Relaxed structures from a DFT study of Ir (Fm-3m); under a constant hydrostatic pressure of 4 GPa, in tension along [100]

They can include metastable forms, forms that only their symmetry keeps from distorting, and reference structures, such as a clean host or a free molecule. Many lattices were held, and may come from another functional.

The crystal (Ir), relaxed in r2SCAN with its tensile strain held at 1% and its other strains free, under a hydrostatic pressure of 4 GPa:
{"group": "I4/mmm", "cell": {"a": 2.701, "c": 3.869}, "sites": [["Ir", "2a", 0, 0, 0]]}

The crystal (Ir), relaxed in r2SCAN with its tensile strain held at 2.5% and its other strains free, under a hydrostatic pressure of 4 GPa:
{"group": "I4/mmm", "cell": {"a": 2.69, "c": 3.926}, "sites": [["Ir", "2a", 0, 0, 0]]}

The crystal (Ir), relaxed in r2SCAN with its tensile strain held at 5% and its other strains free, under a hydrostatic pressure of 4 GPa:
{"group": "I4/mmm", "cell": {"a": 2.674, "c": 4.022}, "sites": [["Ir", "2a", 0, 0, 0]]}

The crystal (Ir), relaxed in r2SCAN with its tensile strain held at 7.5% and its other strains free, under a hydrostatic pressure of 4 GPa:
{"group": "I4/mmm", "cell": {"a": 2.66, "c": 4.118}, "sites": [["Ir", "2a", 0, 0, 0]]}

The crystal (Ir), relaxed in r2SCAN with its tensile strain held at 10% and its other strains free, under a hydrostatic pressure of 4 GPa:
{"group": "I4/mmm", "cell": {"a": 2.646, "c": 4.213}, "sites": [["Ir", "2a", 0, 0, 0]]}

The crystal (Ir), relaxed in r2SCAN with its tensile strain held at 12.5% and its other strains free, under a hydrostatic pressure of 4 GPa:
{"group": "I4/mmm", "cell": {"a": 2.632, "c": 4.309}, "sites": [["Ir", "2a", 0, 0, 0]]}

The crystal (Ir), relaxed in r2SCAN with its tensile strain held at 15% and its other strains free, under a hydrostatic pressure of 4 GPa:
{"group": "I4/mmm", "cell": {"a": 2.618, "c": 4.405}, "sites": [["Ir", "2a", 0, 0, 0]]}

The crystal (Ir), relaxed in r2SCAN with its tensile strain held at 17.5% and its other strains free, under a hydrostatic pressure of 4 GPa:
{"group": "I4/mmm", "cell": {"a": 2.603, "c": 4.501}, "sites": [["Ir", "2a", 0, 0, 0]]}

The crystal (Ir), relaxed in r2SCAN with its tensile strain held at 20% and its other strains free, under a hydrostatic pressure of 4 GPa:
{"group": "I4/mmm", "cell": {"a": 2.591, "c": 4.596}, "sites": [["Ir", "2a", 0, 0, 0]]}

The crystal (Ir), relaxed in r2SCAN with its tensile strain held at 22.5% and its other strains free, under a hydrostatic pressure of 4 GPa:
{"group": "I4/mmm", "cell": {"a": 2.579, "c": 4.692}, "sites": [["Ir", "2a", 0, 0, 0]]}

The crystal (Ir), relaxed in r2SCAN with its tensile strain held at 27.5% and its other strains free, under a hydrostatic pressure of 4 GPa:
{"group": "I4/mmm", "cell": {"a": 2.558, "c": 4.884}, "sites": [["Ir", "2a", 0, 0, 0]]}

The crystal (Ir), relaxed in r2SCAN with its tensile strain held at 30% and its other strains free, under a hydrostatic pressure of 4 GPa:
{"group": "I4/mmm", "cell": {"a": 2.548, "c": 4.979}, "sites": [["Ir", "2a", 0, 0, 0]]}

The crystal (Ir), relaxed in r2SCAN with its tensile strain held at 32.5% and its other strains free, under a hydrostatic pressure of 4 GPa:
{"group": "I4/mmm", "cell": {"a": 2.539, "c": 5.075}, "sites": [["Ir", "2a", 0, 0, 0]]}

The crystal (Ir), relaxed in r2SCAN with its tensile strain held at 25% and its other strains free, under a hydrostatic pressure of 4 GPa:
{"group": "I4/mmm", "cell": {"a": 2.568, "c": 4.788}, "sites": [["Ir", "2a", 0, 0, 0]]}

The crystal (Ir), relaxed in PBEsol with its tensile strain held at 1% and its other strains free, under a hydrostatic pressure of 4 GPa:
{"group": "I4/mmm", "cell": {"a": 2.691, "c": 3.855}, "sites": [["Ir", "2a", 0, 0, 0]]}

The crystal (Ir), relaxed in PBEsol with its tensile strain held at 2.5% and its other strains free, under a hydrostatic pressure of 4 GPa:
{"group": "I4/mmm", "cell": {"a": 2.681, "c": 3.912}, "sites": [["Ir", "2a", 0, 0, 0]]}

The crystal (Ir), relaxed in PBEsol with its tensile strain held at 5% and its other strains free, under a hydrostatic pressure of 4 GPa:
{"group": "I4/mmm", "cell": {"a": 2.664, "c": 4.008}, "sites": [["Ir", "2a", 0, 0, 0]]}

The crystal (Ir), relaxed in PBEsol with its tensile strain held at 7.5% and its other strains free, under a hydrostatic pressure of 4 GPa:
{"group": "I4/mmm", "cell": {"a": 2.65, "c": 4.103}, "sites": [["Ir", "2a", 0, 0, 0]]}

The crystal (Ir), relaxed in PBEsol with its tensile strain held at 10% and its other strains free, under a hydrostatic pressure of 4 GPa:
{"group": "I4/mmm", "cell": {"a": 2.636, "c": 4.199}, "sites": [["Ir", "2a", 0, 0, 0]]}

The crystal (Ir), relaxed in PBEsol with its tensile strain held at 12.5% and its other strains free, under a hydrostatic pressure of 4 GPa:
{"group": "I4/mmm", "cell": {"a": 2.622, "c": 4.294}, "sites": [["Ir", "2a", 0, 0, 0]]}

The crystal (Ir), relaxed in PBEsol with its tensile strain held at 15% and its other strains free, under a hydrostatic pressure of 4 GPa:
{"group": "I4/mmm", "cell": {"a": 2.607, "c": 4.39}, "sites": [["Ir", "2a", 0, 0, 0]]}

The crystal (Ir), relaxed in PBEsol with its tensile strain held at 17.5% and its other strains free, under a hydrostatic pressure of 4 GPa:
{"group": "I4/mmm", "cell": {"a": 2.594, "c": 4.485}, "sites": [["Ir", "2a", 0, 0, 0]]}

The crystal (Ir), relaxed in PBEsol with its tensile strain held at 20% and its other strains free, under a hydrostatic pressure of 4 GPa:
{"group": "I4/mmm", "cell": {"a": 2.582, "c": 4.58}, "sites": [["Ir", "2a", 0, 0, 0]]}

The crystal (Ir), relaxed in PBEsol with its tensile strain held at 22.5% and its other strains free, under a hydrostatic pressure of 4 GPa:
{"group": "I4/mmm", "cell": {"a": 2.569, "c": 4.676}, "sites": [["Ir", "2a", 0, 0, 0]]}

The crystal (Ir), relaxed in PBEsol with its tensile strain held at 25% and its other strains free, under a hydrostatic pressure of 4 GPa:
{"group": "I4/mmm", "cell": {"a": 2.558, "c": 4.771}, "sites": [["Ir", "2a", 0, 0, 0]]}

The crystal (Ir), relaxed in PBEsol with its tensile strain held at 30% and its other strains free, under a hydrostatic pressure of 4 GPa:
{"group": "I4/mmm", "cell": {"a": 2.54, "c": 4.962}, "sites": [["Ir", "2a", 0, 0, 0]]}

The crystal (Ir), relaxed in PBEsol with its tensile strain held at 32.5% and its other strains free, under a hydrostatic pressure of 4 GPa:
{"group": "I4/mmm", "cell": {"a": 2.53, "c": 5.057}, "sites": [["Ir", "2a", 0, 0, 0]]}

The crystal (Ir), relaxed in PBEsol with its tensile strain held at 27.5% and its other strains free, under a hydrostatic pressure of 4 GPa:
{"group": "I4/mmm", "cell": {"a": 2.549, "c": 4.867}, "sites": [["Ir", "2a", 0, 0, 0]]}

The crystal (Ir), relaxed in RPBE with its tensile strain held at 1% and its other strains free, under a hydrostatic pressure of 4 GPa:
{"group": "I4/mmm", "cell": {"a": 2.729, "c": 3.909}, "sites": [["Ir", "2a", 0, 0, 0]]}

The crystal (Ir), relaxed in RPBE with its tensile strain held at 2.5% and its other strains free, under a hydrostatic pressure of 4 GPa:
{"group": "I4/mmm", "cell": {"a": 2.719, "c": 3.967}, "sites": [["Ir", "2a", 0, 0, 0]]}

The crystal (Ir), relaxed in RPBE with its tensile strain held at 5% and its other strains free, under a hydrostatic pressure of 4 GPa:
{"group": "I4/mmm", "cell": {"a": 2.703, "c": 4.064}, "sites": [["Ir", "2a", 0, 0, 0]]}

The crystal (Ir), relaxed in RPBE with its tensile strain held at 7.5% and its other strains free, under a hydrostatic pressure of 4 GPa:
{"group": "I4/mmm", "cell": {"a": 2.688, "c": 4.161}, "sites": [["Ir", "2a", 0, 0, 0]]}

The crystal (Ir), relaxed in RPBE with its tensile strain held at 10% and its other strains free, under a hydrostatic pressure of 4 GPa:
{"group": "I4/mmm", "cell": {"a": 2.674, "c": 4.257}, "sites": [["Ir", "2a", 0, 0, 0]]}

The crystal (Ir), relaxed in RPBE with its tensile strain held at 12.5% and its other strains free, under a hydrostatic pressure of 4 GPa:
{"group": "I4/mmm", "cell": {"a": 2.661, "c": 4.354}, "sites": [["Ir", "2a", 0, 0, 0]]}

The crystal (Ir), relaxed in RPBE with its tensile strain held at 15% and its other strains free, under a hydrostatic pressure of 4 GPa:
{"group": "I4/mmm", "cell": {"a": 2.646, "c": 4.451}, "sites": [["Ir", "2a", 0, 0, 0]]}

The crystal (Ir), relaxed in RPBE with its tensile strain held at 17.5% and its other strains free, under a hydrostatic pressure of 4 GPa:
{"group": "I4/mmm", "cell": {"a": 2.633, "c": 4.548}, "sites": [["Ir", "2a", 0, 0, 0]]}

The crystal (Ir), relaxed in RPBE with its tensile strain held at 20% and its other strains free, under a hydrostatic pressure of 4 GPa:
{"group": "I4/mmm", "cell": {"a": 2.621, "c": 4.644}, "sites": [["Ir", "2a", 0, 0, 0]]}

The crystal (Ir), relaxed in RPBE with its tensile strain held at 22.5% and its other strains free, under a hydrostatic pressure of 4 GPa:
{"group": "I4/mmm", "cell": {"a": 2.608, "c": 4.741}, "sites": [["Ir", "2a", 0, 0, 0]]}

The crystal (Ir), relaxed in RPBE with its tensile strain held at 27.5% and its other strains free, under a hydrostatic pressure of 4 GPa:
{"group": "I4/mmm", "cell": {"a": 2.588, "c": 4.935}, "sites": [["Ir", "2a", 0, 0, 0]]}

The crystal (Ir), relaxed in RPBE with its tensile strain held at 30% and its other strains free, under a hydrostatic pressure of 4 GPa:
{"group": "I4/mmm", "cell": {"a": 2.579, "c": 5.031}, "sites": [["Ir", "2a", 0, 0, 0]]}

The crystal (Ir), relaxed in RPBE with its tensile strain held at 32.5% and its other strains free, under a hydrostatic pressure of 4 GPa:
{"group": "I4/mmm", "cell": {"a": 2.57, "c": 5.128}, "sites": [["Ir", "2a", 0, 0, 0]]}

The crystal (Ir), relaxed in RPBE with its tensile strain held at 25% and its other strains free, under a hydrostatic pressure of 4 GPa:
{"group": "I4/mmm", "cell": {"a": 2.597, "c": 4.838}, "sites": [["Ir", "2a", 0, 0, 0]]}
